Relaxed crystal structures

Y3Ru2Hg (P4/mmm), relaxed in r2SCAN:
{"group": "P4/mmm", "cell": {"a": 3.441, "c": 10.915}, "sites": [["Y", "1a", 0, 0, 0], ["Y", "2g", 0, 0, 0.3049], ["Ru", "2h", 0.5, 0.5, 0.1591], ["Hg", "1d", 0.5, 0.5, 0.5]]}

Y3MgRu2 (P4/mmm), relaxed in r2SCAN:
{"group": "P4/mmm", "cell": {"a": 3.426, "c": 11.543}, "sites": [["Y", "1a", 0, 0, 0], ["Y", "2g", 0, 0, 0.2882], ["Mg", "1d", 0.5, 0.5, 0.5], ["Ru", "2h", 0.5, 0.5, 0.1527]]}

YRu (Pm-3m), no spin, relaxed in r2SCAN:
{"group": "Pm-3m", "cell": {"a": 3.391}, "sites": [["Y", "1a", 0, 0, 0], ["Ru", "1b", 0.5, 0.5, 0.5]]}
